Relaxed structures from a DFT study of the reaction Si-CH3 + NH3 → Si-NH2 + CH4 of one molecule with one Si-CH3 bond in organosilicate glass (SiCOH) with two methyl groups to three Si (modelled as Si27C18O45H54)

They can include metastable forms, forms that only their symmetry keeps from distorting, and reference structures, such as a clean host or a free molecule. Many lattices were held, and may come from another functional. Learned potentials proposed many of the starting structures, and made any amorphous part.

A cell of the film with the gas or its products, at a minimum along the reaction's path (18 C, 57 H, 1 N, 45 O and 27 Si atoms), relaxed in r2SCAN+rVV10:
148
Lattice="12.0142 -0.9735 0.2358 -0.9962 12.2226 0.3549 0.2379 0.334 12.0871" pbc="T T T"
H 6.103 2.773 0.246
O 0.678 6.134 0.342
H 3.74 1.736 0.532
Si 2.152 5.497 0.51
H 7.751 2.342 0.734
O 4.272 8.773 0.85
Si 11.328 5.438 1.41
H 10.266 9.67 1.449
H 9.454 11.235 1.564
O 8.1 5.981 1.778
H -0.301 8.73 1.973
O 2.478 5.26 2.073
C 9.962 10.462 2.143
O 10.858 4.077 2.162
O 5.909 7.33 2.327
Si 4.775 8.481 2.343
H 11.464 0.996 2.44
C -0.469 7.746 2.422
H 9.751 1.396 2.521
H 10.864 10.912 2.568
Si 7.404 6.988 2.817
H 1.67 9.827 2.912
O 8.251 8.355 2.962
O 5.374 9.851 2.965
C 10.693 1.435 3.078
H 0.373 7.525 3.089
H 7.503 3.705 3.301
H 10.652 6.831 3.288
O 3.554 7.989 3.279
H 3.366 2.637 3.406
Si 11.104 3.177 3.503
Si 8.89 9.76 3.459
H 0.824 11.288 3.456
H 7.769 1.979 3.602
Si 2.184 4.792 3.602
H 5.918 0.323 3.739
O 0.644 4.312 3.723
C 1.607 10.571 3.711
H 2.559 11.112 3.73
O 7.665 10.761 3.9
H 10.589 0.819 3.976
H 4.404 3.935 4.022
H 0.995 1.993 4.119
C 7.515 2.932 4.077
C 3.399 3.501 4.077
O 7.352 6.214 4.224
Si 6.114 10.421 4.294
H 0.512 0.315 4.419
H 6.502 2.839 4.483
C 6.237 -0.317 4.567
O 2.377 6.077 4.594
O 10.171 3.713 4.717
C 1.074 1.165 4.822
Si 3.21 7.438 4.767
O 9.75 9.502 4.819
H 2.124 0.87 4.892
H 3.231 3.154 5.101
H 6.866 0.287 5.227
Si 1.285 9.752 5.331
Si 8.731 3.349 5.405
O -0.184 9.046 5.368
O 6.174 9.257 5.445
H 4.349 11.612 5.49
O 9.459 6.988 5.622
O 4.57 7.176 5.618
O 2.364 8.555 5.562
Si 8.038 6.219 5.69
Si 10.268 8.363 5.844
O 8.251 4.714 6.189
H 8.322 11.213 6.172
Si 5.741 8.003 6.376
Si 0.402 1.573 6.491
O 8.819 2.173 6.48
O 7.014 7.034 6.647
O 1.401 10.806 6.553
O 10.828 0.794 6.664
H 5.001 4.864 6.675
O 1.18 2.89 7.076
H 5.902 3.399 7.093
H 1.217 6.019 7.15
N 8.174 11.249 7.185
O 10.028 8.931 7.339
H 6.78 0.469 7.381
H 4.168 3.501 7.44
C 5.102 4.071 7.422
H 2.888 5.541 7.448
H 7.289 10.783 7.396
O 0.777 0.299 7.461
Si 9.294 0.92 7.465
H 8.931 10.668 7.567
O 5.284 8.537 7.831
C 1.887 5.559 7.885
Si 0.866 11.33 8.009
H 3.804 0.504 8.096
C 7.525 0.671 8.162
H 11.14 6.226 8.219
Si 1.255 3.894 8.353
H 7.212 1.593 8.665
O 0.078 10.098 8.747
H 1.909 6.208 8.769
Si 10.587 8.523 8.838
H 7.456 -0.145 8.894
O 9.972 1.208 8.959
H 9.556 6.302 8.992
C 10.577 6.699 9.033
C 2.32 11.894 8.972
Si 5.54 4.695 9.106
H 3.059 11.097 9.107
O 11.795 3.129 9.223
O 5.484 6.318 9.236
Si 5.64 7.912 9.301
O 7.03 4.156 9.446
O 2.209 3.171 9.473
H 3.005 0.039 9.598
O 7.15 8.353 9.674
Si 10.563 2.348 9.935
O 9.589 9.311 9.855
H 11.026 6.37 9.975
O 9.45 3.497 10.217
O 4.551 4.11 10.256
O 4.616 8.573 10.358
H 1.545 9.064 10.61
Si 7.997 3.955 10.731
Si 8.223 9.033 10.695
Si 3.172 3.424 10.753
H 7.866 11.464 10.844
H 4.205 1.208 11.093
H 11.806 0.758 11.334
O 8.121 5.434 11.398
H 2.32 10.446 11.4
C 7.591 10.589 11.442
C 11.104 1.579 11.52
H 7.181 1.769 11.526
C 2.118 9.375 11.487
H 6.501 10.562 11.546
C 3.517 1.852 11.649
Si 3.69 8.451 11.683
H 2.595 1.292 11.837
O 2.441 4.441 11.794
O 8.577 7.977 11.877
C 7.312 2.765 11.962
O 3.466 6.87 11.988
H 10.243 1.175 12.063
H 11.594 2.319 12.162
Si 8.881 6.466 12.345
O 10.469 6.182 12.371
H 1.491 9.225 12.371
H 8.012 10.722 12.443

A cell of the film with the gas or its products, at a minimum along the reaction's path (18 C, 57 H, 1 N, 45 O and 27 Si atoms), relaxed in r2SCAN+rVV10:
148
Lattice="12.0142 -0.9735 0.2358 -0.9962 12.2226 0.3549 0.2379 0.334 12.0871" pbc="T T T"
O 0.586 6.165 0.323
H 3.642 1.811 0.53
Si 2.07 5.547 0.458
H 8.126 9.418 0.651
O 4.186 8.882 0.79
Si 11.234 5.55 1.358
H -0.428 8.945 1.528
H 9.219 11.263 1.621
O 8.158 6.306 1.788
H 10.294 9.873 1.836
O 2.396 5.21 2.002
C -0.574 8.046 2.132
O 10.807 4.332 2.336
O 5.84 7.447 2.265
Si 4.687 8.582 2.281
H 11.187 1.26 2.394
C 9.772 10.68 2.361
H 9.496 1.704 2.623
Si 7.315 7.151 2.844
H 0.29 7.936 2.798
H 1.656 9.898 2.799
H 10.524 11.335 2.807
O 5.258 9.956 2.905
H 10.562 7.22 3.004
C 10.473 1.666 3.115
O 8.056 8.554 3.15
O 3.452 8.053 3.177
H 0.594 11.238 3.249
H 3.382 2.695 3.456
H 5.606 0.438 3.58
Si 11.024 3.348 3.614
Si 2.12 4.812 3.554
C 1.463 10.655 3.565
H 2.326 11.325 3.587
H 7.592 3.267 3.721
O 0.601 4.287 3.729
Si 8.667 9.978 3.651
H 10.406 0.982 3.966
H 0.915 2.004 4.014
H 4.372 4.045 4.038
O 7.42 10.973 4.009
C 3.378 3.585 4.092
O 7.217 6.243 4.176
Si 5.858 10.58 4.285
C 5.795 -0.232 4.426
H 0.498 0.316 4.364
H 7.942 1.673 4.414
O 2.251 6.148 4.479
C 1.055 1.188 4.722
C 7.662 2.702 4.659
Si 3.086 7.503 4.658
H 2.115 0.925 4.752
O 10.211 3.91 4.901
O 9.517 9.713 5.018
H 6.661 2.687 5.102
H 3.202 3.271 5.125
H 3.838 11.596 5.131
H 6.218 0.353 5.239
O -0.337 9.187 5.206
Si 1.155 9.833 5.189
O 2.211 8.618 5.423
O 5.869 9.429 5.441
O 9.328 7.115 5.463
O 4.434 7.23 5.521
Si 7.914 6.355 5.638
Si 8.884 3.52 5.788
Si 10.135 8.453 5.83
O 8.189 4.924 6.288
Si 5.547 8.11 6.31
Si 0.416 1.599 6.394
O 1.297 10.848 6.443
O 6.888 7.226 6.544
H 7.734 -0.414 6.647
O 10.825 0.81 6.552
H 5.323 4.804 6.76
H 7.098 1.225 6.928
O 1.154 2.915 7.012
H 1.353 6.02 6.976
O 9.261 2.684 7.099
C 7.774 0.458 7.309
H 6.098 3.331 7.344
H 2.996 5.448 7.254
O 0.749 0.338 7.4
O 9.991 8.778 7.402
H 4.349 3.54 7.534
Si 9.531 1.069 7.573
C 5.312 4.06 7.561
C 2.011 5.552 7.715
H 8.897 10.615 7.711
O 5.025 8.528 7.777
H 3.807 0.486 7.907
Si 0.828 11.347 7.926
H 11.587 6.188 8.009
H 7.37 0.12 8.273
Si 1.311 3.944 8.265
N 8.845 11.287 8.479
H 2.104 6.237 8.567
O 0.058 10.139 8.712
H 10.025 5.956 8.8
Si 10.687 8.312 8.816
C 2.321 11.91 8.832
O -0.135 4.213 8.944
C 10.973 6.506 8.857
H 3.042 11.098 8.971
H 9.734 11.213 8.974
O 9.996 1.345 9.136
H 8.115 10.956 9.107
Si 5.63 4.779 9.235
Si 5.543 7.994 9.223
O 5.463 6.393 9.269
O 2.293 3.222 9.364
O 7.056 8.553 9.427
H 3.047 0.098 9.453
O 7.13 4.404 9.712
H 11.47 6.186 9.778
Si 10.676 2.53 10.006
O 9.662 8.804 9.981
O 9.553 3.656 10.326
O 4.601 4.138 10.321
O 4.578 8.636 10.34
H 7.324 1.375 10.476
H 1.501 9.098 10.5
Si 8.182 8.57 10.607
Si 3.166 3.491 10.708
Si 8.026 3.7 10.863
H 4.064 1.224 11.119
C 7.359 2.05 11.337
O 8.121 7.11 11.299
H 2.245 10.505 11.274
H 12.028 0.991 11.37
C 2.049 9.435 11.384
H 8.101 10.905 11.43
C 11.324 1.805 11.574
C 3.413 1.926 11.65
Si 3.618 8.525 11.638
H 6.343 2.157 11.729
O 2.368 4.544 11.656
H 2.459 1.427 11.847
C 7.814 9.916 11.808
O 3.379 6.955 11.989
H 6.746 9.942 12.046
H 7.969 1.577 12.114
H 10.508 1.401 12.182
H 11.843 2.566 12.167
O 8.044 4.657 12.193
O 10.338 6.056 12.291
H 1.403 9.301 12.255
Si 8.724 6.101 12.398

A cell of the film with the gas or its products, at a minimum along the reaction's path (18 C, 57 H, 1 N, 45 O and 27 Si atoms), relaxed in r2SCAN+rVV10:
148
Lattice="12.0142 -0.9735 0.2358 -0.9962 12.2226 0.3549 0.2379 0.334 12.0871" pbc="T T T"
H 6.337 2.801 0.297
O 0.706 6.177 0.276
Si 2.173 5.537 0.503
H 3.627 1.673 0.61
H 8.026 2.458 0.704
O 4.291 8.791 0.886
H 10.161 9.621 1.346
Si 11.368 5.405 1.389
H 9.328 11.172 1.518
O 8.035 5.938 1.686
H -0.344 8.666 2.049
O 10.971 3.986 2.079
O 2.435 5.334 2.079
C 9.886 10.405 2.06
H 11.629 0.973 2.234
O 5.881 7.282 2.349
H 9.897 1.229 2.44
Si 4.777 8.464 2.383
H 10.802 10.871 2.432
C -0.465 7.659 2.459
Si 7.388 6.92 2.783
C 10.868 1.322 2.938
O 8.247 8.274 2.933
H 1.662 9.67 2.907
O 5.391 9.809 3.04
H 0.387 7.447 3.114
H 7.446 3.587 3.193
H 3.627 2.822 3.338
H 10.656 6.682 3.33
O 3.541 7.964 3.296
Si 11.187 3.068 3.413
Si 8.899 9.676 3.429
H 0.631 11.039 3.351
H 7.736 1.859 3.481
Si 2.199 4.825 3.603
O 0.697 4.228 3.722
C 1.493 10.444 3.66
H 2.372 11.098 3.662
H 10.87 0.659 3.808
H 1.403 1.987 3.94
H 5.996 0.246 4.035
C 7.484 2.81 3.962
C 3.556 3.663 4.032
H 4.495 4.228 3.972
O 7.699 10.661 3.956
O 7.375 6.107 4.172
H 0.916 0.348 4.392
H 6.484 2.708 4.396
Si 6.162 10.307 4.391
O 10.169 3.564 4.574
O 2.284 6.105 4.614
C 1.5 1.22 4.706
O 9.858 9.373 4.706
H 2.545 0.909 4.775
Si 3.191 7.423 4.786
H 3.46 3.279 5.051
C 5.284 11.728 5.143
Si 8.729 3.225 5.257
Si 1.244 9.685 5.323
O -0.183 8.904 5.438
O 6.254 9.059 5.444
H 6.895 -0.009 5.553
O 9.422 6.912 5.635
O 4.54 7.08 5.618
O 2.398 8.569 5.593
H 4.369 11.369 5.631
Si 8.032 6.091 5.653
Si 10.262 8.278 5.824
O 8.286 4.565 6.088
Si 0.821 1.742 6.331
O 8.837 1.999 6.307
O 11.27 1.151 6.397
Si 5.748 7.849 6.387
H 8.253 11.167 6.367
O 1.337 10.805 6.485
O 6.965 6.803 6.643
H 4.685 4.894 6.824
O 1.597 3.027 6.977
H 5.953 3.677 6.968
Si 9.804 0.947 7.08
H 1.349 6.136 7.248
O 9.979 8.919 7.276
N 8.187 11.598 7.286
O 0.942 0.477 7.359
H 4.299 3.299 7.484
C 5.061 4.085 7.455
H 2.993 5.794 7.794
O 5.275 8.373 7.838
H 6.243 1.387 7.889
Si 0.881 11.385 7.942
H 3.945 0.36 7.966
H 8.522 10.924 7.97
C 1.938 5.685 8.055
Si 1.397 3.947 8.315
H 11.239 6.326 8.284
H 6.396 -0.207 8.665
O 9.878 1.281 8.667
O -0.007 10.26 8.712
C 6.483 0.87 8.819
Si 10.536 8.609 8.788
O 11.839 3.018 8.945
C 2.381 11.834 8.884
H 1.75 6.263 8.969
H 9.63 6.34 9.008
H 7.504 1.121 9.101
C 10.625 6.795 9.063
H 3.038 10.977 9.059
Si 5.537 4.626 9.157
Si 5.635 7.828 9.332
O 7.048 4.106 9.426
O 5.429 6.236 9.368
H 3.11 0.059 9.49
O 2.206 3.198 9.52
H 5.791 1.191 9.601
Si 10.577 2.335 9.696
O 7.162 8.215 9.677
O 9.512 9.383 9.788
H 11.063 6.531 10.03
O 9.529 3.519 10.05
O 4.605 3.958 10.315
O 4.657 8.584 10.374
H 7.165 11.223 10.523
H 1.593 9.103 10.608
Si 8.097 3.971 10.65
Si 8.187 9.014 10.655
Si 3.173 3.39 10.809
H 11.716 0.584 10.997
H 4.015 1.096 11.192
C 11.098 1.458 11.229
O 8.223 5.473 11.261
C 7.456 10.55 11.337
H 2.368 10.482 11.404
C 2.16 9.412 11.491
H 7.416 1.789 11.596
C 3.386 1.81 11.732
Si 3.727 8.48 11.7
H 10.222 1.118 11.793
O 2.492 4.462 11.825
H 2.419 1.335 11.929
H 11.672 2.132 11.875
O 8.642 8.008 11.855
H 6.569 10.344 11.945
C 7.536 2.811 11.971
O 3.504 6.897 11.998
H 8.188 11.075 11.957
Si 8.906 6.48 12.294
O 10.486 6.178 12.39
H 1.521 9.268 12.368

A cell of the film after the reaction, with the volatile product taken out (17 C, 53 H, 1 N, 45 O and 27 Si atoms), relaxed in r2SCAN+rVV10:
143
Lattice="12.0142 -0.9735 0.2358 -0.9962 12.2226 0.3549 0.2379 0.334 12.0871" pbc="T T T"
H 6.338 2.783 0.31
O 0.701 6.174 0.271
Si 2.165 5.525 0.502
H 3.634 1.656 0.585
H 8.028 2.437 0.714
O 4.305 8.762 0.885
Si 11.358 5.413 1.375
H 10.143 9.634 1.351
H 9.305 11.181 1.527
O 8.05 5.952 1.693
H -0.344 8.679 2.023
O 10.957 4 2.077
O 2.429 5.336 2.079
C 9.872 10.419 2.065
H 11.61 0.981 2.237
H 9.879 1.248 2.433
O 5.886 7.268 2.372
C -0.471 7.674 2.438
Si 4.784 8.451 2.386
H 10.79 10.89 2.427
Si 7.4 6.924 2.796
C 10.848 1.336 2.937
O 8.244 8.287 2.944
H 1.671 9.686 2.902
O 5.398 9.803 3.029
H 0.379 7.461 3.094
H 7.439 3.615 3.202
H 3.592 2.801 3.339
H 10.65 6.707 3.309
O 3.543 7.96 3.297
Si 11.174 3.082 3.409
Si 8.896 9.688 3.441
H 0.641 11.053 3.358
H 7.724 1.885 3.483
Si 2.19 4.822 3.601
O 0.684 4.236 3.716
C 1.506 10.456 3.659
H 2.384 11.111 3.66
H 10.84 0.675 3.808
H 5.991 0.247 4
H 1.339 1.985 3.957
C 7.475 2.835 3.969
C 3.535 3.647 4.03
H 4.481 4.198 3.965
O 7.694 10.669 3.969
O 7.408 6.106 4.182
H 0.847 0.348 4.413
H 6.475 2.733 4.402
Si 6.153 10.31 4.386
O 10.164 3.576 4.578
O 2.286 6.1 4.615
C 1.446 1.214 4.718
O 9.858 9.385 4.716
H 2.49 0.893 4.762
Si 3.193 7.417 4.786
H 3.435 3.268 5.05
C 5.259 11.731 5.117
Si 8.725 3.235 5.263
Si 1.258 9.691 5.32
O -0.172 8.917 5.428
O 6.241 9.066 5.445
H 6.849 -0.001 5.541
O 4.542 7.073 5.62
O 2.404 8.567 5.591
H 4.332 11.373 5.581
Si 8.049 6.099 5.669
O 9.435 6.927 5.665
Si 10.276 8.295 5.835
O 8.298 4.573 6.109
O 8.831 1.996 6.295
Si 0.814 1.736 6.362
Si 5.746 7.85 6.386
H 8.169 11.176 6.425
O 11.25 1.102 6.478
O 1.358 10.808 6.484
O 6.97 6.813 6.644
H 4.705 4.849 6.818
O 1.576 3.047 6.968
H 5.944 3.604 6.995
Si 9.76 0.951 7.121
H 1.346 6.141 7.242
O 10.02 8.948 7.287
N 8.117 11.609 7.344
O 1.022 0.493 7.403
H 4.28 3.28 7.514
C 5.062 4.046 7.468
H 2.978 5.792 7.819
O 5.273 8.373 7.837
H 4.05 0.314 7.959
H 8.465 10.935 8.021
Si 0.943 11.385 7.954
C 1.918 5.692 8.061
Si 1.376 3.953 8.317
H 11.272 6.348 8.274
O 9.79 1.327 8.699
O 0.038 10.275 8.729
Si 10.578 8.628 8.797
O 11.818 3.003 8.946
C 2.481 11.785 8.87
H 1.718 6.274 8.969
H 9.67 6.357 9.013
H 3.121 10.907 9.006
C 10.666 6.813 9.06
Si 5.542 4.614 9.159
O 5.469 6.227 9.345
Si 5.663 7.82 9.321
O 7.043 4.069 9.444
O 2.197 3.206 9.516
O 7.194 8.215 9.646
Si 10.55 2.351 9.715
O 9.546 9.387 9.801
H 2.245 12.208 9.85
H 11.111 6.544 10.023
O 9.545 3.566 10.093
O 4.59 3.986 10.321
O 4.693 8.556 10.383
H 7.159 11.215 10.454
Si 8.201 9.021 10.639
H 1.62 9.075 10.59
Si 8.094 3.98 10.672
Si 3.165 3.393 10.805
H 11.7 0.589 10.991
H 4.084 1.132 11.145
C 11.078 1.458 11.236
O 8.187 5.49 11.27
C 7.442 10.56 11.286
H 2.393 10.458 11.381
C 2.184 9.389 11.474
H 7.424 1.79 11.584
C 3.415 1.8 11.694
Si 3.746 8.452 11.695
H 10.207 1.108 11.799
O 2.471 4.441 11.839
H 2.466 1.278 11.863
H 11.653 2.127 11.886
O 8.63 8.022 11.855
H 6.547 10.35 11.879
H 8.154 11.106 11.912
C 7.539 2.805 11.981
O 3.505 6.87 11.988
Si 8.898 6.493 12.292
H 1.542 9.249 12.349
O 10.479 6.181 12.371

A cell of the film after the reaction, with the volatile product taken out (17 C, 53 H, 1 N, 45 O and 27 Si atoms), relaxed in r2SCAN+rVV10:
143
Lattice="12.0142 -0.9735 0.2358 -0.9962 12.2226 0.3549 0.2379 0.334 12.0871" pbc="T T T"
H 6.255 2.808 0.276
O 0.682 6.095 0.293
H 3.701 1.624 0.483
Si 2.161 5.476 0.5
H 7.933 2.48 0.74
O 4.287 8.719 0.872
H 10.131 9.646 1.281
Si 11.345 5.397 1.388
H 9.429 11.251 1.525
O 8.06 5.948 1.704
H -0.299 8.692 1.947
C 9.928 10.421 2.028
O 2.455 5.296 2.074
O 10.909 4.029 2.155
H 11.547 0.965 2.318
O 5.908 7.288 2.375
C -0.447 7.706 2.398
Si 4.773 8.438 2.377
H 10.883 10.795 2.405
H 9.824 1.298 2.487
Si 7.422 6.94 2.798
O 8.286 8.291 2.924
H 1.702 9.706 2.881
C 10.788 1.355 3.003
O 5.34 9.808 3.019
H 0.406 7.494 3.052
H 3.508 2.679 3.285
H 7.503 3.616 3.311
H 10.682 6.783 3.278
O 3.538 7.918 3.282
Si 8.9 9.724 3.387
H 0.81 11.156 3.371
Si 11.163 3.094 3.469
H 7.78 1.892 3.634
Si 2.218 4.766 3.591
O 0.696 4.226 3.718
C 1.613 10.472 3.655
H 2.551 11.039 3.664
O 7.666 10.701 3.813
H 5.934 0.267 3.853
H 10.739 0.7 3.879
H 4.487 4.027 3.883
H 1.223 1.939 3.999
C 3.517 3.526 3.978
C 7.528 2.852 4.095
O 7.427 6.137 4.193
Si 6.155 10.366 4.322
H 0.764 0.287 4.431
H 6.522 2.763 4.516
O 2.382 6.018 4.628
H 2.411 0.85 4.746
C 1.362 1.152 4.738
O 10.212 3.583 4.692
O 9.821 9.474 4.705
Si 3.216 7.384 4.779
H 3.429 3.149 5
C 5.272 11.821 5.006
H 6.912 0.161 5.332
Si 1.298 9.698 5.298
Si 8.767 3.29 5.388
O -0.177 9.018 5.382
O 6.25 9.165 5.433
O 9.46 7.004 5.643
O 4.581 7.135 5.621
O 2.365 8.5 5.568
H 4.387 11.487 5.561
Si 8.077 6.173 5.676
Si 10.274 8.387 5.807
O 8.334 4.666 6.166
Si 0.773 1.639 6.408
Si 5.774 7.941 6.373
O 8.865 2.114 6.492
O 1.45 10.788 6.484
O 11.18 0.855 6.581
O 7.009 6.921 6.637
H 5.028 4.86 6.679
O 1.464 3.014 6.955
H 5.863 3.354 7.078
Si 9.697 0.925 7.226
H 1.316 6.143 7.216
O 10.028 9.032 7.271
H 8.542 10.823 7.295
N 7.952 11.651 7.309
H 4.133 3.523 7.414
C 5.091 4.053 7.415
O 1.121 0.442 7.458
H 2.962 5.713 7.681
H 7.051 11.432 7.718
O 5.313 8.465 7.832
H 4.131 0.195 8.018
C 1.916 5.663 7.996
Si 1.015 11.314 7.968
H 11.191 6.315 8.153
Si 1.328 3.946 8.293
O 0.081 10.191 8.692
O 9.784 1.307 8.806
Si 10.59 8.614 8.763
H 1.806 6.251 8.916
H 9.593 6.374 8.902
C 2.549 11.663 8.912
O 11.782 3.033 8.963
C 10.607 6.787 8.953
H 3.17 10.771 9.034
Si 5.55 4.644 9.105
O 5.5 6.261 9.263
Si 5.684 7.854 9.303
O 7.039 4.086 9.427
O 2.172 3.208 9.482
O 7.205 8.263 9.658
Si 10.543 2.375 9.775
O 9.605 9.353 9.822
H 11.045 6.475 9.907
H 2.312 12.07 9.897
O 9.525 3.581 10.14
O 4.561 4.043 10.25
O 4.684 8.537 10.373
H 7.369 11.303 10.51
H 1.615 9.049 10.562
Si 8.061 3.998 10.68
Si 8.245 9.031 10.65
Si 3.168 3.392 10.751
H 4.173 1.159 11.014
H 11.736 0.66 11.072
C 11.117 1.532 11.308
O 8.15 5.508 11.277
C 7.527 10.581 11.319
H 2.355 10.412 11.418
C 2.162 9.337 11.464
C 3.484 1.782 11.589
H 7.378 1.81 11.598
H 2.556 1.221 11.746
Si 3.732 8.413 11.681
O 2.478 4.392 11.835
H 6.571 10.394 11.818
H 10.26 1.193 11.9
H 11.704 2.22 11.927
O 8.647 8.019 11.866
C 7.471 2.831 11.982
O 3.482 6.83 11.959
H 8.208 11.042 12.04
Si 8.896 6.486 12.299
H 1.51 9.153 12.324
O 10.472 6.141 12.365

A cell of the film after the gas was taken out (18 C, 54 H, 45 O and 27 Si atoms), relaxed in r2SCAN+rVV10:
144
Lattice="12.0142 -0.9735 0.2358 -0.9962 12.2226 0.3549 0.2379 0.334 12.0871" pbc="T T T"
H 6.159 2.806 0.299
O 0.588 6.136 0.337
H 3.601 1.668 0.568
Si 2.074 5.542 0.569
H 7.834 2.507 0.792
O 4.176 8.797 0.94
Si 11.26 5.461 1.44
H 10.058 9.725 1.408
H 9.284 11.303 1.603
O 8.005 6.026 1.812
H -0.388 8.767 1.964
O 2.349 5.383 2.148
C 9.814 10.509 2.133
O 10.817 4.106 2.226
H 11.45 1.054 2.387
O 5.827 7.363 2.407
C -0.513 7.785 2.43
Si 4.688 8.51 2.433
H 10.748 10.934 2.51
H 9.726 1.378 2.563
Si 7.327 7.019 2.878
H 1.628 9.796 2.94
O 8.178 8.377 3.027
C 10.692 1.437 3.076
H 0.359 7.592 3.064
O 5.268 9.886 3.052
H 10.632 6.86 3.331
H 3.414 2.772 3.378
H 7.405 3.703 3.365
O 3.476 7.993 3.367
H 0.717 11.235 3.429
Si 11.065 3.177 3.543
Si 8.801 9.802 3.496
H 7.678 1.978 3.681
Si 2.114 4.856 3.667
C 1.525 10.558 3.717
H 2.456 11.135 3.736
O 0.596 4.307 3.796
H 5.82 0.331 3.886
H 10.652 0.779 3.95
O 7.568 10.78 3.946
H 4.387 4.127 3.973
H 1.121 2.027 4.087
C 7.427 2.937 4.146
C 3.417 3.623 4.066
O 7.294 6.219 4.274
Si 6.035 10.431 4.385
H 0.655 0.371 4.508
H 6.42 2.848 4.566
C 6.134 -0.334 4.696
O 2.266 6.115 4.696
H 2.301 0.93 4.835
C 1.251 1.235 4.823
O 10.11 3.67 4.761
O 9.726 9.545 4.808
Si 3.129 7.462 4.86
H 3.324 3.252 5.089
H 6.744 0.244 5.395
Si 8.661 3.371 5.445
O -0.259 9.058 5.402
Si 1.202 9.771 5.355
O 6.101 9.227 5.49
O 2.293 8.597 5.638
H 4.239 11.555 5.583
Si 7.973 6.248 5.745
O 9.367 7.057 5.686
O 4.478 7.178 5.717
Si 10.197 8.429 5.877
O 8.22 4.738 6.232
Si 0.661 1.718 6.493
O 8.754 2.182 6.537
Si 5.668 8.006 6.453
O 1.31 10.858 6.548
H 7.832 11.25 6.528
O 11.074 0.981 6.669
H 4.993 4.878 6.742
O 6.924 7.01 6.714
O 1.381 3.075 7.049
H 5.775 3.356 7.188
Si 9.593 1.036 7.335
H 1.247 6.194 7.262
O 9.987 9.028 7.357
O 0.985 0.504 7.534
H 4.047 3.585 7.49
C 5.019 4.086 7.496
C 7.779 11.621 7.556
H 2.901 5.766 7.703
O 5.216 8.531 7.912
H 6.73 11.642 7.869
H 4.014 0.302 8.043
C 1.862 5.73 8.04
Si 0.902 11.389 8.037
H 8.311 10.896 8.178
H 11.175 6.355 8.272
Si 1.262 4.024 8.374
O 0.006 10.259 8.795
O 9.7 1.441 8.907
H 1.773 6.342 8.947
Si 10.53 8.644 8.855
C 2.452 11.761 8.946
H 9.571 6.391 9.006
O 11.72 3.142 9.06
C 10.579 6.819 9.066
H 3.088 10.877 9.051
Si 5.472 4.701 9.179
O 5.382 6.317 9.325
Si 5.586 7.91 9.377
O 6.977 4.179 9.493
O 2.105 3.287 9.564
O 7.112 8.288 9.744
Si 10.478 2.496 9.875
O 9.518 9.377 9.895
H 2.233 12.16 9.938
H 11.011 6.516 10.025
O 9.464 3.706 10.242
O 4.506 4.083 10.335
O 4.593 8.602 10.446
H 7.164 11.3 10.544
H 1.519 9.119 10.615
Si 8.153 9.071 10.721
Si 3.102 3.45 10.833
Si 7.979 4.075 10.761
H 4.081 1.204 11.1
H 11.662 0.767 11.159
C 11.051 1.643 11.402
O 8.026 5.571 11.398
C 7.436 10.632 11.368
C 2.063 9.41 11.518
H 2.259 10.484 11.468
H 7.329 1.849 11.608
C 3.392 1.835 11.669
Si 3.632 8.486 11.746
H 2.457 1.284 11.814
O 2.422 4.452 11.922
H 10.196 1.31 12
H 11.649 2.324 12.02
C 7.391 2.862 12.021
O 3.387 6.904 12.032
O 8.552 8.084 11.958
H 6.54 10.436 11.966
H 8.163 11.159 11.993
O 10.38 6.197 12.422
Si 8.805 6.552 12.391
H 1.408 9.232 12.377
